Relaxed point defects in KHfCuSe3 (Cmcm)

Each is one defect in a periodic cell, named by the atoms that it adds and removes. Nearby atoms may have rearranged, and its site needn't be the most stable one. Unless it was free, the lattice is the bulk crystal's, which may come from another functional.

Hf in place of one K atom (Cu10Hf11K9Se30, charge +3), loosely relaxed in r2SCAN:
60
Lattice="0 0 10.1521 -9.6796 -7.3397 0 9.6796 -7.3397 0" pbc="T T T"
Hf -1.867 -7.259 0.001
Hf 1.867 -7.257 0
Se -3.913 -5.485 0.508
Se 3.915 -5.484 0.508
Se 0 -5.429 0.502
Se -1.82 -12.844 0.584
Se 1.819 -12.846 0.589
Hf 0 -12.873 2.533
K -3.721 -10.92 2.535
K 3.721 -10.918 2.535
Se -5.649 -8.37 2.535
Se 5.652 -8.365 2.534
Se -1.869 -8.234 2.529
Se 1.869 -8.232 2.53
Cu -7.347 -6.86 2.533
Cu 7.355 -6.862 2.532
Cu -3.813 -6.776 2.533
Cu 3.814 -6.774 2.534
Cu 0.001 -6.711 2.538
K -1.968 -3.612 2.534
K 1.969 -3.614 2.534
Se 0.002 -0.758 2.536
Se -1.816 -12.843 4.477
Se 1.821 -12.844 4.478
Se -3.914 -5.491 4.56
Se 3.913 -5.491 4.561
Se 0 -5.426 4.567
Hf -1.864 -7.266 5.038
Hf 1.862 -7.264 5.038
Hf -5.641 -7.367 5.087
Hf 5.641 -7.363 5.085
Hf -0.002 -0.152 5.303
Se -3.833 -9.108 5.584
Se 0.001 -9.07 5.575
Se 3.831 -9.102 5.583
Se -1.965 -1.784 5.576
Se 1.962 -1.786 5.574
Se -0.001 -13.629 7.61
K -1.931 -10.911 7.609
K 1.933 -10.908 7.61
Cu -7.806 -7.852 7.61
Cu -3.915 -7.826 7.613
Cu -0.004 -7.797 7.618
Cu 3.909 -7.821 7.612
Cu 7.799 -7.847 7.612
Se -5.85 -6.374 7.606
Se 5.845 -6.369 7.607
Se -1.959 -6.343 7.608
Se 1.951 -6.34 7.607
K -0.004 -3.752 7.618
K -3.9 -3.706 7.61
K 3.896 -3.708 7.61
Se -3.828 -9.114 9.637
Se 3.827 -9.11 9.635
Se -1.967 -1.787 9.645
Se 1.963 -1.79 9.644
Se 0.001 -9.076 9.653
Hf -0.001 -0.16 9.918
Hf -5.643 -7.364 10.128
Hf 5.639 -7.362 10.126

Hf in place of one K atom (Cu10Hf11K9Se30, charge +2, atomic moments summing to 0.7 μB), relaxed in r2SCAN:
60
Lattice="0 0 10.1521 -9.6796 -7.3397 0 9.6796 -7.3397 0" pbc="T T T"
Hf -1.888 -7.271 -0.001
Se -3.898 -5.502 0.503
Se 3.898 -5.501 0.503
Se 0 -5.448 0.502
Se -1.898 -12.824 0.565
Se 1.9 -12.826 0.564
Hf 0.001 -12.9 2.431
K -3.729 -10.929 2.541
K 3.73 -10.928 2.542
Se -5.648 -8.379 2.536
Se 5.649 -8.379 2.535
Se -1.873 -8.24 2.531
Se 1.876 -8.24 2.53
Cu -7.337 -6.864 2.511
Cu 7.341 -6.865 2.51
Cu -3.81 -6.776 2.534
Cu 3.813 -6.775 2.535
Cu 0.002 -6.722 2.543
K -1.967 -3.606 2.51
K 1.969 -3.607 2.509
Se 0.001 -0.81 2.579
Se -1.824 -12.858 4.46
Se 1.825 -12.859 4.461
Se -3.906 -5.486 4.556
Se 3.906 -5.485 4.556
Se 0 -5.432 4.565
Hf -1.879 -7.268 5.037
Hf 1.879 -7.268 5.037
Hf -5.669 -7.353 5.084
Hf 5.669 -7.351 5.083
Hf -0.001 -0.102 5.326
Se -3.839 -9.109 5.587
Se 0 -9.075 5.569
Se 3.839 -9.108 5.588
Se -1.963 -1.771 5.595
Se 1.961 -1.772 5.594
K -1.926 -10.937 7.595
K 1.926 -10.936 7.595
Cu -7.793 -7.827 7.626
Cu -3.909 -7.823 7.61
Cu -0.007 -7.81 7.61
Cu 3.902 -7.818 7.61
Cu 7.785 -7.824 7.628
Se -5.835 -6.356 7.599
Se 5.83 -6.352 7.599
Se -1.951 -6.343 7.603
Se 1.943 -6.344 7.602
K -3.891 -3.7 7.622
K -0.001 -3.707 7.639
K 3.888 -3.701 7.622
Se -0.002 -13.637 7.651
Se -3.837 -9.119 9.626
Se 0 -9.087 9.643
Se 3.837 -9.118 9.625
Se -1.969 -1.783 9.643
Se 1.967 -1.784 9.643
Hf -5.692 -7.369 10.119
Hf 5.692 -7.367 10.117
Hf 0 -0.086 10.094
Hf 1.888 -7.271 10.151

Hf in place of one Cu atom (Cu9Hf11K10Se30, charge +3), relaxed in r2SCAN:
60
Lattice="0 0 10.1521 -9.6796 -7.3397 0 9.6796 -7.3397 0" pbc="T T T"
Hf -5.897 -7.291 0.01
Hf 5.902 -7.293 0.013
Se -1.924 -12.843 0.502
Se 1.929 -12.844 0.503
Se 0.005 -5.571 0.546
Se -3.856 -5.524 0.48
Se 3.863 -5.525 0.478
K -3.935 -11.065 2.538
K 0.002 -11.092 2.539
K 3.94 -11.063 2.537
Se -2.114 -8.399 2.535
Se 2.119 -8.401 2.536
Se -5.806 -8.258 2.536
Se 5.813 -8.259 2.536
Hf 0.002 -7.086 2.527
Cu -7.74 -6.797 2.534
Cu 7.744 -6.794 2.534
Cu -3.945 -6.736 2.533
Cu 3.949 -6.739 2.527
K -1.958 -3.536 2.535
K 1.962 -3.537 2.536
Se 0.002 -0.921 2.535
Se 0.003 -5.582 4.518
Se -1.924 -12.847 4.569
Se 1.929 -12.846 4.567
Se -3.855 -5.528 4.588
Se 3.861 -5.532 4.587
Hf -5.896 -7.291 5.067
Hf 5.903 -7.292 5.071
Hf 0.003 -0.003 5.081
Hf -2.122 -7.39 5.234
Hf 2.128 -7.39 5.233
Se 0.003 -9.059 5.533
Se -3.912 -9.171 5.592
Se 3.917 -9.172 5.591
Se -1.934 -1.797 5.579
Se 1.94 -1.795 5.581
Se 0.001 -13.727 7.611
K -1.902 -11.076 7.616
K 1.906 -11.076 7.617
Cu -3.837 -7.881 7.611
Cu 3.839 -7.883 7.609
Cu -7.738 -7.849 7.612
Cu 0 -7.836 7.614
Cu 7.739 -7.85 7.609
Se -5.793 -6.395 7.612
Se 5.795 -6.396 7.612
Se -1.94 -6.326 7.611
Se 1.944 -6.326 7.609
K -3.877 -3.685 7.612
K 3.882 -3.687 7.609
K 0.003 -3.599 7.613
Se -3.915 -9.173 9.63
Se 3.917 -9.171 9.63
Se -1.935 -1.795 9.642
Se 1.94 -1.795 9.644
Se 0.002 -9.05 9.702
Hf -2.127 -7.385 9.985
Hf 2.133 -7.385 9.985
Hf 0.002 -0.001 10.137
